Relaxed crystal structures

Cr3AsN (I4/mcm), relaxed in r2SCAN:
{"group": "I4/mcm", "cell": {"a": 5.357, "c": 8.293}, "sites": [["Cr", "4a", 0, 0, 0.25], ["Cr", "8h", 0.1737, 0.6737, 0], ["As", "4b", 0, 0.5, 0.25], ["N", "4c", 0, 0, 0]]}

Sr6GeAsN2 (Pmn21), relaxed in r2SCAN:
{"group": "Pmn2_1", "cell": {"a": 10.234, "b": 7.25, "c": 7.204}, "sites": [["Sr", "2a", 0, 0.2382, 0.06], ["Sr", "2a", 0, 0.7415, 0.4532], ["Sr", "4b", 0.7758, 0.0297, 0.731], ["Sr", "4b", 0.7802, 0.5352, 0.7965], ["Ge", "2a", 0, 0.2715, 0.5146], ["As", "2a", 0, 0.7809, 1.0042], ["N", "4b", 0.7503, 0.7477, 0.5105]]}

Sr12GeAs3N4 (Pm), relaxed in r2SCAN:
{"group": "Pm", "cell": {"a": 7.238, "b": 10.214, "c": 7.173, "beta": 90.14}, "sites": [["Sr", "1a", 0.236, 0, 0.063], ["Sr", "1b", 0.7635, 0.5, 0.569], ["Sr", "1a", 0.7415, 0, 0.4515], ["Sr", "1b", 0.2663, 0.5, 0.9503], ["Sr", "2c", 0.0362, 0.7786, 0.7235], ["Sr", "2c", 0.9641, 0.7203, 0.2243], ["Sr", "2c", 0.5382, 0.782, 0.7988], ["Sr", "2c", 0.4608, 0.7188, 0.2999], ["Ge", "1a", 0.2764, 0, 0.5139], ["As", "1b", 0.7196, 0.5, 0.0164], ["As", "1a", 0.7826, 0, 0.0027], ["As", "1b", 0.2155, 0.5, 0.5041], ["N", "2c", 0.748, 0.7485, 0.5105], ["N", "2c", 0.2503, 0.7483, 0.0099]]}

Mo3Co2AsN (Fd-3m), relaxed in r2SCAN:
{"group": "Fd-3m", "origin": 2, "cell": {"a": 11.054}, "sites": [["Mo", "48f", 0.3178, 0.125, 0.125], ["Co", "32e", 0.291, 0.291, 0.291], ["As", "16d", 0.5, 0.5, 0.5], ["N", "16c", 0, 0, 0]]}

Mg12GeAs3N4 (Im-3m), relaxed in r2SCAN:
{"group": "Im-3m", "cell": {"a": 8.424}, "sites": [["Mg", "24h", 0, 0.2493, 0.2493], ["Ge", "2a", 0, 0, 0], ["As", "6b", 0, 0.5, 0.5], ["N", "8c", 0.25, 0.25, 0.25]]}

Sr12GeAs3N4 (Im-3), relaxed in r2SCAN:
{"group": "Im-3", "cell": {"a": 10.203}, "sites": [["Sr", "24g", 0, 0.2752, 0.2207], ["Ge", "2a", 0, 0, 0], ["As", "6b", 0, 0.5, 0.5], ["N", "8c", 0.25, 0.25, 0.25]]}

Ca6GeAsN2 (P42/mnm), relaxed in r2SCAN:
{"group": "P4_2/mnm", "cell": {"a": 6.73, "c": 9.534}, "sites": [["Ca", "4c", 0, 0.5, 0], ["Ca", "8j", 0.2371, 0.2371, 0.2509], ["Ge", "2a", 0, 0, 0], ["As", "2b", 0, 0, 0.5], ["N", "4d", 0, 0.5, 0.25]]}
